Relaxed structures from a DFT study of the reaction HfCl4 → HfCl3* + Cl* (dissociative adsorption) on bare Al(111)

They can include metastable forms and reference structures, such as a clean host or a free molecule. Learned potentials proposed many of the starting structures, and made any amorphous part.

A slab (Al64Cl4Hf), relaxed in r2SCAN+rVV10 with the first 32 atoms held:
69
Lattice="11.281 0 0 -5.6405 9.7696 0 0 0 27.5" pbc="T T F"
Al 0 1.628 6
Al 2.82 1.628 6
Al 5.641 1.628 6
Al 8.461 1.628 6
Al -1.41 4.071 6
Al 1.41 4.071 6
Al 4.23 4.071 6
Al 7.051 4.071 6
Al -2.82 6.513 6
Al 0 6.513 6
Al 2.82 6.513 6
Al 5.641 6.513 6
Al -4.23 8.956 6
Al -1.41 8.956 6
Al 1.41 8.956 6
Al 4.23 8.956 6
Al 1.41 0.814 8.303
Al 4.23 0.814 8.303
Al 7.051 0.814 8.303
Al 9.871 0.814 8.303
Al 0 3.257 8.303
Al 2.82 3.257 8.303
Al 5.64 3.257 8.303
Al 8.461 3.257 8.303
Al -1.41 5.699 8.303
Al 1.41 5.699 8.303
Al 4.23 5.699 8.303
Al 7.051 5.699 8.303
Al -2.82 8.141 8.303
Al 0 8.141 8.303
Al 2.82 8.141 8.303
Al 5.641 8.141 8.303
Al 2.818 0.026 10.596
Al 11.272 0.007 10.566
Al -1.411 2.447 10.575
Al 1.429 2.432 10.585
Al 4.206 2.431 10.596
Al 7.053 2.454 10.57
Al -0.005 4.883 10.575
Al 2.81 4.89 10.566
Al 5.639 4.884 10.567
Al 8.455 4.888 10.584
Al -4.231 7.329 10.567
Al -1.419 7.319 10.57
Al 4.219 7.334 10.564
Al 1.398 7.354 10.586
Al 0.014 9.762 10.6
Al 2.791 9.767 10.587
Al 5.671 1.655 12.843
Al -1.418 8.916 12.843
Al 0.018 1.62 12.863
Al 8.492 1.65 12.863
Al -1.403 4.067 12.897
Al 1.426 4.059 12.863
Al 4.232 4.088 12.858
Al 7.057 4.092 12.886
Al -2.836 6.497 12.886
Al -0.003 6.476 12.863
Al 2.812 6.519 12.854
Al 5.632 6.517 12.875
Al -4.245 8.945 12.858
Al 4.221 8.959 12.854
Al 2.852 1.61 13.165
Al 1.398 8.963 13.152
Hf 5.001 0.373 15.377
Cl 2.802 1.637 15.539
Cl 1.552 8.878 15.535
Cl 6.037 2.176 16.478
Cl -1.673 8.341 16.484

A slab (Al64Cl4Hf), relaxed in r2SCAN+rVV10 with the first 32 atoms held:
69
Lattice="11.281 0 0 -5.6405 9.7696 0 0 0 27.5" pbc="T T F"
Al 0 1.628 6
Al 2.82 1.628 6
Al 5.641 1.628 6
Al 8.461 1.628 6
Al -1.41 4.071 6
Al 1.41 4.071 6
Al 4.23 4.071 6
Al 7.051 4.071 6
Al -2.82 6.513 6
Al 0 6.513 6
Al 2.82 6.513 6
Al 5.641 6.513 6
Al -4.23 8.956 6
Al -1.41 8.956 6
Al 1.41 8.956 6
Al 4.23 8.956 6
Al 1.41 0.814 8.303
Al 4.23 0.814 8.303
Al 7.051 0.814 8.303
Al 9.871 0.814 8.303
Al 0 3.257 8.303
Al 2.82 3.257 8.303
Al 5.64 3.257 8.303
Al 8.461 3.257 8.303
Al -1.41 5.699 8.303
Al 1.41 5.699 8.303
Al 4.23 5.699 8.303
Al 7.051 5.699 8.303
Al -2.82 8.141 8.303
Al 0 8.141 8.303
Al 2.82 8.141 8.303
Al 5.641 8.141 8.303
Al 2.799 0.028 10.575
Al 5.662 0.012 10.554
Al -1.404 2.446 10.582
Al 1.424 2.437 10.594
Al 4.212 2.423 10.595
Al 7.055 2.453 10.575
Al 0.002 4.9 10.594
Al 2.818 4.883 10.583
Al 5.64 4.88 10.583
Al 8.454 4.881 10.576
Al -4.224 7.331 10.575
Al -1.397 7.294 10.575
Al 1.384 7.321 10.595
Al 4.226 7.328 10.583
Al 2.832 9.768 10.575
Al 5.634 9.766 10.576
Al -1.404 8.958 12.727
Al 0.009 1.624 12.881
Al 5.669 1.627 12.873
Al 8.48 1.639 12.887
Al -1.409 4.08 12.881
Al 1.415 4.072 12.887
Al 4.233 4.062 12.887
Al 7.052 4.069 12.899
Al -2.832 6.504 12.873
Al 2.815 6.518 12.886
Al 5.634 6.509 12.89
Al -4.245 8.949 12.873
Al 1.424 8.98 12.873
Al 4.229 8.957 12.898
Al 2.833 1.602 13.149
Al -0.015 6.538 13.152
Cl 2.976 1.403 15.546
Cl -0.115 6.762 15.55
Hf -1.363 8.983 15.487
Cl 6.057 0.243 16.593
Cl -3.123 7.967 16.638

A slab (Al64Cl4Hf), relaxed in r2SCAN+rVV10 with the first 32 atoms held:
69
Lattice="11.281 0 0 -5.6405 9.7696 0 0 0 27.5" pbc="T T F"
Al 0 1.628 6
Al 2.82 1.628 6
Al 5.641 1.628 6
Al 8.461 1.628 6
Al -1.41 4.071 6
Al 1.41 4.071 6
Al 4.23 4.071 6
Al 7.051 4.071 6
Al -2.82 6.513 6
Al 0 6.513 6
Al 2.82 6.513 6
Al 5.641 6.513 6
Al -4.23 8.956 6
Al -1.41 8.956 6
Al 1.41 8.956 6
Al 4.23 8.956 6
Al 1.41 0.814 8.303
Al 4.23 0.814 8.303
Al 7.051 0.814 8.303
Al 9.871 0.814 8.303
Al 0 3.257 8.303
Al 2.82 3.257 8.303
Al 5.64 3.257 8.303
Al 8.461 3.257 8.303
Al -1.41 5.699 8.303
Al 1.41 5.699 8.303
Al 4.23 5.699 8.303
Al 7.051 5.699 8.303
Al -2.82 8.141 8.303
Al 0 8.141 8.303
Al 2.82 8.141 8.303
Al 5.641 8.141 8.303
Al 11.231 0.009 10.526
Al 7.053 7.287 10.544
Al 2.854 0.048 10.55
Al 5.653 0 10.581
Al 1.437 2.442 10.576
Al 4.214 2.442 10.612
Al 7.042 2.446 10.583
Al -1.42 2.464 10.561
Al -0.002 4.896 10.582
Al 2.829 4.891 10.594
Al 5.637 4.879 10.586
Al 8.456 4.888 10.59
Al -1.417 7.328 10.586
Al 1.418 7.332 10.595
Al 4.245 7.349 10.619
Al 2.833 9.756 10.595
Al -4.24 8.974 12.601
Al -0.028 1.664 12.784
Al 5.615 1.598 12.906
Al 8.463 1.614 12.868
Al 4.217 4.035 12.923
Al 7.05 4.015 12.877
Al -1.423 4.092 12.9
Al 1.417 4.063 12.892
Al 0.007 6.507 12.897
Al 2.849 6.518 12.909
Al 5.668 6.477 12.935
Al -1.392 8.937 12.862
Al 1.443 8.944 12.908
Al -2.84 6.517 12.952
Al 2.782 1.565 13.21
Al 4.301 8.966 13.222
Hf -4.203 8.044 15.205
Cl 2.266 0.804 15.472
Cl 4.784 9.183 15.548
Cl 5.984 6.114 16.079
Cl -2.142 7.518 16.232

A slab (Al64Cl4Hf), relaxed in r2SCAN+rVV10 with the first 32 atoms held:
69
Lattice="11.281 0 0 -5.6405 9.7696 0 0 0 27.5" pbc="T T F"
Al 0 1.628 6
Al 2.82 1.628 6
Al 5.64 1.628 6
Al 8.461 1.628 6
Al -1.41 4.071 6
Al 1.41 4.071 6
Al 4.23 4.071 6
Al 7.051 4.071 6
Al -2.82 6.513 6
Al 0 6.513 6
Al 2.82 6.513 6
Al 5.64 6.513 6
Al -4.23 8.956 6
Al -1.41 8.956 6
Al 1.41 8.956 6
Al 4.23 8.956 6
Al 1.41 0.814 8.303
Al 4.23 0.814 8.303
Al 7.051 0.814 8.303
Al 9.871 0.814 8.303
Al 0 3.257 8.303
Al 2.82 3.257 8.303
Al 5.64 3.257 8.303
Al 8.461 3.257 8.303
Al -1.41 5.699 8.303
Al 1.41 5.699 8.303
Al 4.23 5.699 8.303
Al 7.051 5.699 8.303
Al -2.82 8.141 8.303
Al 0 8.141 8.303
Al 2.82 8.141 8.303
Al 5.64 8.141 8.303
Al -0.001 0.001 10.59
Al 8.46 0 10.591
Al 1.409 2.44 10.581
Al 4.232 2.44 10.581
Al 7.052 2.442 10.59
Al 9.868 2.442 10.59
Al -2.82 4.886 10.592
Al -0.003 4.885 10.582
Al 2.821 4.887 10.581
Al 5.643 4.885 10.582
Al -4.229 7.327 10.592
Al -1.411 7.326 10.593
Al 1.409 7.329 10.591
Al 4.231 7.33 10.59
Al -2.82 9.766 10.582
Al 0.001 9.768 10.589
Al -0.001 1.628 12.902
Al 2.821 1.629 12.887
Al 5.641 1.627 12.898
Al 8.46 1.629 12.912
Al -1.411 4.07 12.905
Al 1.411 4.069 12.883
Al 4.229 4.069 12.888
Al 7.051 4.072 12.899
Al -2.821 6.515 12.912
Al -0.001 6.514 12.903
Al 2.819 6.514 12.901
Al 5.639 6.514 12.896
Al -4.231 8.955 12.903
Al -1.408 8.956 12.897
Al 1.41 8.956 12.91
Al 4.231 8.956 12.905
Cl 0.957 4.372 16.429
Cl 2.86 1.073 16.452
Cl 4.768 4.371 16.454
Hf 2.857 3.274 17.141
Cl 2.846 3.283 19.438

A slab (Al64Cl4Hf), relaxed in r2SCAN+rVV10 with the first 32 atoms held:
69
Lattice="11.281 0 0 -5.6405 9.7696 0 0 0 27.5" pbc="T T F"
Al 0 1.628 6
Al 2.82 1.628 6
Al 5.641 1.628 6
Al 8.461 1.628 6
Al -1.41 4.071 6
Al 1.41 4.071 6
Al 4.23 4.071 6
Al 7.051 4.071 6
Al -2.82 6.513 6
Al 0 6.513 6
Al 2.82 6.513 6
Al 5.641 6.513 6
Al -4.23 8.956 6
Al -1.41 8.956 6
Al 1.41 8.956 6
Al 4.23 8.956 6
Al 1.41 0.814 8.303
Al 4.23 0.814 8.303
Al 7.051 0.814 8.303
Al 9.871 0.814 8.303
Al 0 3.257 8.303
Al 2.82 3.257 8.303
Al 5.64 3.257 8.303
Al 8.461 3.257 8.303
Al -1.41 5.699 8.303
Al 1.41 5.699 8.303
Al 4.23 5.699 8.303
Al 7.051 5.699 8.303
Al -2.82 8.141 8.303
Al 0 8.141 8.303
Al 2.82 8.141 8.303
Al 5.641 8.141 8.303
Al 0 -0.001 10.582
Al 8.462 0 10.583
Al -1.409 2.441 10.582
Al 1.404 2.439 10.57
Al 7.06 2.439 10.572
Al 4.231 2.47 10.586
Al -2.815 4.887 10.577
Al -0.004 4.886 10.577
Al 2.843 4.871 10.587
Al 5.619 4.873 10.589
Al -4.226 7.331 10.578
Al -1.41 7.328 10.587
Al 1.407 7.33 10.578
Al 4.23 7.336 10.571
Al -2.82 9.764 10.577
Al 0.002 9.765 10.579
Al -0.004 1.622 12.899
Al 2.808 1.627 12.855
Al 5.656 1.63 12.853
Al 8.465 1.627 12.902
Al -1.409 4.051 12.896
Al 1.402 4.059 12.855
Al 7.059 4.064 12.855
Al -2.831 6.515 12.878
Al 0.003 6.503 12.879
Al 2.823 6.525 12.854
Al 5.633 6.526 12.854
Al -4.247 8.966 12.899
Al -1.405 8.969 12.875
Al 1.426 8.965 12.9
Al 4.228 8.961 12.899
Al 4.229 4.072 13.231
Cl 4.26 4.065 15.41
Hf -1.41 7.345 15.366
Cl -3.104 5.993 16.229
Cl 0.605 6.556 16.235
Cl -1.737 9.482 16.24

A slab (Al64Cl4Hf), relaxed in r2SCAN+rVV10 with the first 32 atoms held:
69
Lattice="11.281 0 0 -5.6405 9.7696 0 0 0 27.5" pbc="T T F"
Al 0 1.628 6
Al 2.82 1.628 6
Al 5.641 1.628 6
Al 8.461 1.628 6
Al -1.41 4.071 6
Al 1.41 4.071 6
Al 4.23 4.071 6
Al 7.051 4.071 6
Al -2.82 6.513 6
Al 0 6.513 6
Al 2.82 6.513 6
Al 5.641 6.513 6
Al -4.23 8.956 6
Al -1.41 8.956 6
Al 1.41 8.956 6
Al 4.23 8.956 6
Al 1.41 0.814 8.303
Al 4.23 0.814 8.303
Al 7.051 0.814 8.303
Al 9.871 0.814 8.303
Al 0 3.257 8.303
Al 2.82 3.257 8.303
Al 5.64 3.257 8.303
Al 8.461 3.257 8.303
Al -1.41 5.699 8.303
Al 1.41 5.699 8.303
Al 4.23 5.699 8.303
Al 7.051 5.699 8.303
Al -2.82 8.141 8.303
Al 0 8.141 8.303
Al 2.82 8.141 8.303
Al 5.641 8.141 8.303
Al 2.823 0.03 10.603
Al 8.458 0.001 10.583
Al 1.44 2.433 10.591
Al 4.21 2.425 10.604
Al 7.047 2.444 10.576
Al -1.412 2.45 10.57
Al -2.821 4.889 10.582
Al 0 4.886 10.581
Al 2.822 4.891 10.569
Al 5.644 4.882 10.585
Al -4.223 7.325 10.573
Al -1.414 7.326 10.576
Al 1.412 7.327 10.576
Al 4.224 7.328 10.576
Al 0.004 9.765 10.565
Al 5.636 9.766 10.556
Al -0.011 1.626 12.846
Al 5.654 1.59 12.86
Al 8.461 1.626 12.883
Al -1.409 4.075 12.892
Al 1.411 4.084 12.862
Al 4.233 4.067 12.86
Al 7.065 4.073 12.885
Al -2.807 6.517 12.896
Al 0.003 6.51 12.895
Al 2.809 6.527 12.893
Al 5.63 6.539 12.858
Al -1.397 8.94 12.865
Al 1.419 8.945 12.895
Al -4.237 8.959 12.85
Al 4.223 8.963 12.884
Al 2.825 1.626 13.234
Cl 2.774 1.56 15.413
Hf 5.634 4.977 15.367
Cl 3.505 5.334 16.249
Cl 6.979 6.684 16.223
Cl 6.477 2.991 16.255

A slab (Al64Cl4Hf), relaxed in r2SCAN+rVV10 with the first 32 atoms held:
69
Lattice="11.281 0 0 -5.6405 9.7696 0 0 0 27.5" pbc="T T F"
Al 0 1.628 6
Al 2.82 1.628 6
Al 5.641 1.628 6
Al 8.461 1.628 6
Al -1.41 4.071 6
Al 1.41 4.071 6
Al 4.23 4.071 6
Al 7.051 4.071 6
Al -2.82 6.513 6
Al 0 6.513 6
Al 2.82 6.513 6
Al 5.641 6.513 6
Al -4.23 8.956 6
Al -1.41 8.956 6
Al 1.41 8.956 6
Al 4.23 8.956 6
Al 1.41 0.814 8.303
Al 4.23 0.814 8.303
Al 7.051 0.814 8.303
Al 9.871 0.814 8.303
Al 0 3.257 8.303
Al 2.82 3.257 8.303
Al 5.64 3.257 8.303
Al 8.461 3.257 8.303
Al -1.41 5.699 8.303
Al 1.41 5.699 8.303
Al 4.23 5.699 8.303
Al 7.051 5.699 8.303
Al -2.82 8.141 8.303
Al 0 8.141 8.303
Al 2.82 8.141 8.303
Al 5.641 8.141 8.303
Al 2.811 4.892 10.548
Al 5.642 4.862 10.546
Al 2.835 0.035 10.588
Al 5.648 0.001 10.572
Al 1.43 2.428 10.59
Al 4.203 2.427 10.596
Al 7.052 2.441 10.573
Al 9.864 2.45 10.577
Al -0.025 4.896 10.577
Al 8.449 4.896 10.599
Al -4.215 7.324 10.573
Al -1.425 7.331 10.598
Al 1.399 7.335 10.586
Al 4.217 7.353 10.573
Al 2.834 9.763 10.588
Al 5.62 9.764 10.58
Al -0.01 1.648 12.839
Al 1.391 4.098 12.839
Al 4.213 4.064 12.826
Al 5.603 6.459 12.76
Al -4.19 8.988 12.803
Al 5.663 1.618 12.867
Al 8.481 1.61 12.889
Al 7.053 4.026 12.876
Al -1.433 4.089 12.905
Al -0.025 6.525 12.906
Al 2.804 6.518 12.867
Al -1.355 8.979 12.867
Al 1.453 8.951 12.897
Al -2.861 6.523 12.983
Al 4.289 8.933 13.098
Al 2.829 1.646 13.234
Hf 6.595 7.453 15.257
Cl 2.745 1.808 15.41
Cl 4.737 8.931 15.72
Cl 5.893 5.418 16.166
Cl -2.774 8.033 16.441

A slab (Al64Cl4Hf), relaxed in r2SCAN+rVV10 with the first 32 atoms held:
69
Lattice="11.281 0 0 -5.6405 9.7696 0 0 0 27.5" pbc="T T F"
Al 0 1.628 6
Al 2.82 1.628 6
Al 5.64 1.628 6
Al 8.461 1.628 6
Al -1.41 4.071 6
Al 1.41 4.071 6
Al 4.23 4.071 6
Al 7.051 4.071 6
Al -2.82 6.513 6
Al 0 6.513 6
Al 2.82 6.513 6
Al 5.64 6.513 6
Al -4.23 8.956 6
Al -1.41 8.956 6
Al 1.41 8.956 6
Al 4.23 8.956 6
Al 1.41 0.814 8.303
Al 4.23 0.814 8.303
Al 7.051 0.814 8.303
Al 9.871 0.814 8.303
Al 0 3.257 8.303
Al 2.82 3.257 8.303
Al 5.64 3.257 8.303
Al 8.461 3.257 8.303
Al -1.41 5.699 8.303
Al 1.41 5.699 8.303
Al 4.23 5.699 8.303
Al 7.051 5.699 8.303
Al -2.82 8.141 8.303
Al 0 8.141 8.303
Al 2.82 8.141 8.303
Al 5.64 8.141 8.303
Al 0.02 0.039 10.597
Al 2.836 0.009 10.585
Al 8.463 0.002 10.553
Al -1.375 2.434 10.598
Al 1.402 2.431 10.628
Al 4.223 2.442 10.576
Al 7.059 2.467 10.582
Al -0.006 4.892 10.566
Al 2.804 4.895 10.555
Al 5.665 4.883 10.581
Al 8.444 4.875 10.585
Al -4.224 7.334 10.58
Al -1.408 7.323 10.577
Al 1.41 7.328 10.579
Al 4.239 7.33 10.566
Al 0.004 9.751 10.556
Al 5.677 1.565 12.795
Al 8.476 1.611 12.836
Al 4.2 4.135 12.786
Al 4.237 8.957 12.844
Al -1.447 4.077 12.862
Al 1.362 4.111 12.851
Al -2.845 6.491 12.89
Al -0.017 6.511 12.893
Al 2.808 6.537 12.872
Al 5.645 6.535 12.87
Al -1.403 8.902 12.875
Al 1.42 8.933 12.874
Al -4.194 8.976 12.873
Al 2.887 1.659 12.962
Al 6.992 4.036 13.118
Al 0.032 1.641 13.247
Hf 4.675 2.718 15.25
Cl -0.083 1.644 15.428
Cl 6.792 3.823 15.684
Cl 3.08 4.066 16.281
Cl 4.74 0.667 16.355
